Relaxed structures: P-3m1 HfS2(0001) on R-3 SbI3(0001)

4 cells of HfS2(0001) on 1 of SbI3(0001), with [1-210] along [1-210]; the film is strained by +2.4% and +2.4% in the plane and −1.4% along its normal. The learned potential PET-MAD placed the film on the substrate, for up to three pairs of terminations. DFT then relaxed up to 6 Å on each side of the interface, with the rest of the substrate held and the rest of the film rigid, and the same atoms of each slab alone.

The interface (16 Hf, 18 I, 32 S and 6 Sb atoms), relaxed in r2SCAN+rVV10:
72
Lattice="7.4315 0 0 -3.7157 6.4359 0 0 0 56" pbc="T T F"
I 1.218 2.159 7.552
I -2.451 4.308 7.551
I 1.245 6.409 7.552
Sb 0.005 0.001 9.332
Sb 0.004 4.295 9.293
I -1.205 2.13 11.078
I 2.479 4.321 11.075
I -1.262 6.42 11.081
I 4.919 0.023 14.416
I 1.276 2.164 14.416
I 4.952 4.249 14.416
Sb 3.716 2.145 16.159
Sb 0 4.291 16.22
I -1.237 2.187 17.963
I 2.44 4.271 17.963
I -1.203 6.413 17.963
I 1.181 2.092 21.286
I 4.902 4.308 21.295
I 1.246 6.415 21.288
Sb 3.682 6.417 23.01
Sb 3.68 2.125 23.096
I 2.444 0.05 24.842
I 6.093 2.102 24.829
I 2.504 4.234 24.838
S -0.184 1.986 28.278
S 3.526 1.985 28.261
S -2.051 5.196 28.269
S 1.657 5.21 28.274
Hf 1.669 0.912 29.668
Hf 5.38 0.915 29.67
Hf -0.193 4.13 29.672
Hf 3.522 4.128 29.665
S 1.669 3.057 31.069
S 5.378 3.059 31.07
S -0.192 6.278 31.071
S 3.524 6.274 31.065
S -0.199 1.984 34.084
S 3.517 1.984 34.084
S -2.057 5.202 34.084
S 1.659 5.202 34.084
Hf 1.659 0.912 35.481
Hf 5.374 0.912 35.481
Hf -0.199 4.13 35.481
Hf 3.516 4.13 35.481
S 1.659 3.057 36.877
S 5.375 3.057 36.877
S -0.199 6.275 36.877
S 3.517 6.275 36.877
S -0.199 1.984 39.885
S 3.517 1.984 39.885
S -2.057 5.202 39.885
S 1.659 5.202 39.885
Hf 1.659 0.912 41.281
Hf 5.374 0.912 41.281
Hf -0.199 4.13 41.281
Hf 3.516 4.13 41.281
S 1.659 3.057 42.677
S 5.375 3.057 42.677
S -0.199 6.275 42.677
S 3.517 6.275 42.677
S -0.194 1.978 45.687
S 3.522 1.978 45.687
S -2.052 5.196 45.687
S 1.664 5.196 45.687
Hf 1.668 0.9 47.081
Hf 5.383 0.9 47.081
Hf -0.19 4.118 47.081
Hf 3.526 4.118 47.081
S 1.665 3.052 48.475
S 5.381 3.052 48.475
S -0.193 6.27 48.475
S 3.523 6.27 48.475

The strained slab of P-3m1 HfS2(0001) alone (16 Hf and 32 S atoms), relaxed in r2SCAN+rVV10:
48
Lattice="7.4315 0 0 -3.7157 6.4359 0 0 0 33.6" pbc="T T F"
S -0.217 1.969 6.713
S 3.498 1.97 6.713
S -2.076 5.187 6.713
S 1.641 5.186 6.714
Hf 1.642 0.895 8.106
Hf 5.353 0.894 8.105
Hf -0.218 4.112 8.106
Hf 3.498 4.116 8.113
S 1.641 3.043 9.501
S 5.357 3.044 9.501
S -0.217 6.263 9.501
S 3.499 6.263 9.5
S -0.215 1.98 12.497
S 3.501 1.98 12.497
S -2.072 5.197 12.497
S 1.643 5.197 12.497
Hf 1.643 0.907 13.893
Hf 5.359 0.907 13.893
Hf -0.215 4.125 13.893
Hf 3.501 4.125 13.893
S 1.643 3.052 15.289
S 5.359 3.052 15.289
S -0.214 6.27 15.289
S 3.501 6.27 15.289
S -0.215 1.98 18.297
S 3.501 1.98 18.297
S -2.072 5.197 18.297
S 1.643 5.197 18.297
Hf 1.643 0.907 19.693
Hf 5.359 0.907 19.693
Hf -0.215 4.125 19.693
Hf 3.501 4.125 19.693
S 1.643 3.052 21.089
S 5.359 3.052 21.089
S -0.214 6.27 21.089
S 3.501 6.27 21.089
S -0.21 1.973 24.099
S 3.506 1.973 24.099
S -2.068 5.191 24.099
S 1.648 5.191 24.099
Hf 1.652 0.895 25.493
Hf 5.368 0.895 25.493
Hf -0.206 4.113 25.493
Hf 3.51 4.113 25.493
S 1.65 3.047 26.887
S 5.365 3.047 26.887
S -0.208 6.265 26.887
S 3.508 6.265 26.887
